Relaxed crystal structures

FeAl2Ge (Amm2), relaxed in r2SCAN:
{"group": "Amm2", "cell": {"a": 2.872, "b": 2.713, "c": 15.792}, "sites": [["Fe", "2a", 0, 0, 0], ["Al", "2b", 0.5, 0, 0.405], ["Al", "2b", 0.5, 0, 0.5936], ["Ge", "2b", 0.5, 0, 0.7563]]}

FeAl2Ge (P63/mmc), relaxed in r2SCAN:
{"group": "P6_3/mmc", "cell": {"a": 4.087, "c": 7.665}, "sites": [["Fe", "2c", "1/3", "2/3", 0.25], ["Ge", "2b", 0, 0, 0.25], ["Al", "4f", "1/3", "2/3", 0.5778]]}

FeAl2Ge (Cmcm), relaxed in r2SCAN:
{"group": "Cmcm", "cell": {"a": 4.17, "b": 6.943, "c": 7.663}, "sites": [["Fe", "4c", 0, 0.1603, 0.25], ["Al", "8f", 0, 0.1682, 0.5777], ["Ge", "4c", 0, 0.4979, 0.25]]}

FeAl2Ge (Pna21), relaxed in r2SCAN:
{"group": "Pna2_1", "cell": {"a": 6.423, "b": 4.772, "c": 7.551}, "sites": [["Fe", "4a", 0.8634, 0.9151, 0.25], ["Al", "4a", -0.0011, 0.4089, 0.2513], ["Ge", "4a", 0.175, 0.8751, 0.0451], ["Al", "4a", 0.1689, 0.8723, 0.4553]]}

FeAl2Ge (Pmma), relaxed in r2SCAN:
{"group": "Pmma", "cell": {"a": 4.163, "b": 4.237, "c": 28.058}, "sites": [["Ge", "2e", 0.25, 0, 0.0247], ["Ge", "2f", 0.25, 0.5, 0.0731], ["Ge", "2f", 0.75, 0.5, 0.1222], ["Ge", "2e", 0.75, 0, 0.1681], ["Al", "2e", 0.25, 0, 0.2222], ["Al", "2f", 0.75, 0.5, 0.2266], ["Fe", "2e", 0.75, 0, 0.2718], ["Fe", "2f", 0.25, 0.5, 0.2741], ["Al", "2e", 0.25, 0, 0.3174], ["Al", "2f", 0.75, 0.5, 0.3189], ["Al", "2e", 0.75, 0, 0.3782], ["Al", "2f", 0.25, 0.5, 0.3772], ["Fe", "2e", 0.25, 0, 0.4243], ["Fe", "2f", 0.75, 0.5, 0.424], ["Al", "2e", 0.75, 0, 0.4707], ["Al", "2f", 0.25, 0.5, 0.4703]]}

FeAl2Ge (Cmcm), relaxed in r2SCAN:
{"group": "Cmcm", "cell": {"a": 3.973, "b": 7.296, "c": 7.663}, "sites": [["Fe", "4c", 0, 0.8214, 0.25], ["Ge", "4c", 0, 0.4956, 0.25], ["Al", "8f", 0, 0.1649, 0.0776]]}

FeAl2Ge (Cmc21), relaxed in r2SCAN:
{"group": "Cmc2_1", "cell": {"a": 3.247, "b": 8.921, "c": 7.894}, "sites": [["Fe", "4a", 0, 0.7302, 0.25], ["Al", "4a", 0, 0.4476, 0.2509], ["Ge", "4a", 0, 0.1443, 0.044], ["Al", "4a", 0, 0.1382, 0.4602]]}

FeAl2Ge (Pmma), relaxed in r2SCAN:
{"group": "Pmma", "cell": {"a": 4.17, "b": 4.196, "c": 70.397}, "sites": [["Ge", "2e", 0.25, 0, 0.0098], ["Ge", "2f", 0.25, 0.5, 0.0293], ["Ge", "2f", 0.75, 0.5, 0.0489], ["Ge", "2e", 0.75, 0, 0.0684], ["Ge", "2e", 0.25, 0, 0.088], ["Ge", "2f", 0.25, 0.5, 0.1075], ["Ge", "2f", 0.75, 0.5, 0.1272], ["Ge", "2e", 0.75, 0, 0.1466], ["Ge", "2e", 0.25, 0, 0.1661], ["Ge", "2f", 0.25, 0.5, 0.185], ["Al", "2f", 0.75, 0.5, 0.2068], ["Al", "2e", 0.25, 0, 0.2088], ["Fe", "2f", 0.25, 0.5, 0.2269], ["Fe", "2e", 0.75, 0, 0.2276], ["Al", "2f", 0.75, 0.5, 0.245], ["Al", "2e", 0.25, 0, 0.2456], ["Al", "2f", 0.25, 0.5, 0.2694], ["Al", "2e", 0.75, 0, 0.269], ["Fe", "2f", 0.75, 0.5, 0.2878], ["Fe", "2e", 0.25, 0, 0.2877], ["Al", "2f", 0.25, 0.5, 0.3063], ["Al", "2e", 0.75, 0, 0.3061], ["Al", "2f", 0.75, 0.5, 0.3299], ["Al", "2e", 0.25, 0, 0.3299], ["Fe", "2f", 0.25, 0.5, 0.3484], ["Fe", "2e", 0.75, 0, 0.3484], ["Al", "2f", 0.75, 0.5, 0.3669], ["Al", "2e", 0.25, 0, 0.3669], ["Al", "2f", 0.25, 0.5, 0.3905], ["Al", "2e", 0.75, 0, 0.3905], ["Fe", "2f", 0.75, 0.5, 0.409], ["Fe", "2e", 0.25, 0, 0.409], ["Al", "2f", 0.25, 0.5, 0.4275], ["Al", "2e", 0.75, 0, 0.4275], ["Al", "2f", 0.75, 0.5, 0.4512], ["Al", "2e", 0.25, 0, 0.4512], ["Fe", "2f", 0.25, 0.5, 0.4697], ["Fe", "2e", 0.75, 0, 0.4697], ["Al", "2f", 0.75, 0.5, 0.4882], ["Al", "2e", 0.25, 0, 0.4882]]}

FeAl2Ge (I4mm), relaxed in r2SCAN:
{"group": "I4mm", "cell": {"a": 4.067, "c": 16.154}, "sites": [["Fe", "2a", 0, 0, 0], ["Fe", "2a", 0, 0, 0.1748], ["Al", "4b", 0, 0.5, 0.0857], ["Al", "4b", 0, 0.5, 0.4168], ["Ge", "4b", 0, 0.5, 0.2564]]}

FeAl2Ge (Immm), relaxed in r2SCAN:
{"group": "Immm", "cell": {"a": 4.005, "b": 4.053, "c": 16.238}, "sites": [["Fe", "4i", 0, 0, 0.0874], ["Al", "2b", 0, 0.5, 0.5], ["Al", "2d", 0.5, 0, 0.5], ["Ge", "4j", 0.5, 0, 0.1682], ["Al", "4j", 0.5, 0, 0.3268]]}

FeAl2Ge (P2/m), relaxed in r2SCAN:
{"group": "P2/m", "cell": {"a": 4.179, "b": 4.191, "c": 70.196, "beta": 89.81}, "sites": [["Ge", "2m", 0.2494, 0, 0.0098], ["Ge", "2n", 0.2482, 0.5, 0.0294], ["Ge", "2n", 0.7471, 0.5, 0.049], ["Ge", "2m", 0.7458, 0, 0.0686], ["Ge", "2m", 0.2446, 0, 0.0882], ["Ge", "2n", 0.2454, 0.5, 0.1078], ["Ge", "2n", 0.7441, 0.5, 0.1274], ["Ge", "2m", 0.7248, 0, 0.147], ["Ge", "2m", 0.2233, 0, 0.1665], ["Ge", "2n", 0.3535, 0.5, 0.1841], ["Al", "2n", 0.7899, 0.5, 0.2068], ["Al", "2m", 0.2596, 0, 0.2079], ["Fe", "2n", 0.2671, 0.5, 0.2262], ["Fe", "2m", 0.763, 0, 0.227], ["Al", "2n", 0.7647, 0.5, 0.2446], ["Al", "2m", 0.2634, 0, 0.245], ["Al", "2n", 0.263, 0.5, 0.2688], ["Al", "2m", 0.7622, 0, 0.2685], ["Fe", "2n", 0.7617, 0.5, 0.2872], ["Fe", "2m", 0.2615, 0, 0.2872], ["Al", "2n", 0.2606, 0.5, 0.3058], ["Al", "2m", 0.7605, 0, 0.3057], ["Al", "2n", 0.7593, 0.5, 0.3295], ["Al", "2m", 0.2592, 0, 0.3295], ["Fe", "2n", 0.2582, 0.5, 0.348], ["Fe", "2m", 0.7582, 0, 0.348], ["Al", "2n", 0.7572, 0.5, 0.3665], ["Al", "2m", 0.2572, 0, 0.3665], ["Al", "2n", 0.2559, 0.5, 0.3903], ["Al", "2m", 0.7559, 0, 0.3903], ["Fe", "2n", 0.7549, 0.5, 0.4088], ["Fe", "2m", 0.2549, 0, 0.4088], ["Al", "2n", 0.2539, 0.5, 0.4273], ["Al", "2m", 0.7539, 0, 0.4273], ["Al", "2n", 0.7526, 0.5, 0.4511], ["Al", "2m", 0.2526, 0, 0.4511], ["Fe", "2n", 0.2516, 0.5, 0.4696], ["Fe", "2m", 0.7516, 0, 0.4696], ["Al", "2n", 0.7506, 0.5, 0.4881], ["Al", "2m", 0.2506, 0, 0.4881]]}

FeAl2Ge (P4/nmm), no spin, relaxed in r2SCAN:
{"group": "P4/nmm", "origin": 2, "cell": {"a": 2.963, "c": 64.809}, "sites": [["Ge", "2c", 0.25, 0.25, 0.0179], ["Ge", "2c", 0.75, 0.75, 0.0488], ["Ge", "2c", 0.25, 0.25, 0.0849], ["Ge", "2c", 0.75, 0.75, 0.115], ["Ge", "2c", 0.25, 0.25, 0.157], ["Al", "2c", 0.75, 0.75, 0.1851], ["Fe", "2c", 0.25, 0.25, 0.2058], ["Al", "2c", 0.75, 0.75, 0.2251], ["Al", "2c", 0.25, 0.25, 0.2507], ["Fe", "2c", 0.75, 0.75, 0.2708], ["Al", "2c", 0.25, 0.25, 0.2907], ["Al", "2c", 0.75, 0.75, 0.3163], ["Fe", "2c", 0.25, 0.25, 0.3363], ["Al", "2c", 0.75, 0.75, 0.3562], ["Al", "2c", 0.25, 0.25, 0.3818], ["Fe", "2c", 0.75, 0.75, 0.4018], ["Al", "2c", 0.25, 0.25, 0.4217], ["Al", "2c", 0.75, 0.75, 0.4473], ["Fe", "2c", 0.25, 0.25, 0.4673], ["Al", "2c", 0.75, 0.75, 0.4872]]}

FeAl2Ge (P21/m), relaxed in r2SCAN:
{"group": "P2_1/m", "cell": {"a": 4.744, "b": 7.696, "c": 12.711, "beta": 98.58}, "sites": [["Fe", "2e", 0.0236, 0.25, 0.1928], ["Fe", "2e", 0.3883, 0.25, 0.4476], ["Fe", "2e", 0.549, 0.25, 0.9196], ["Fe", "2e", 0.7163, 0.25, 0.6921], ["Al", "2e", 0.1006, 0.25, 0.9937], ["Al", "2e", 0.2296, 0.25, 0.7531], ["Al", "2e", 0.5598, 0.25, 0.2648], ["Al", "2e", 0.9254, 0.25, 0.5214], ["Al", "4f", 0.0669, 0.0477, 0.341], ["Al", "4f", 0.3284, 0.565, 0.9178], ["Ge", "4f", 0.2059, 0.5315, 0.1578], ["Ge", "4f", 0.4023, 0.037, 0.5915]]}
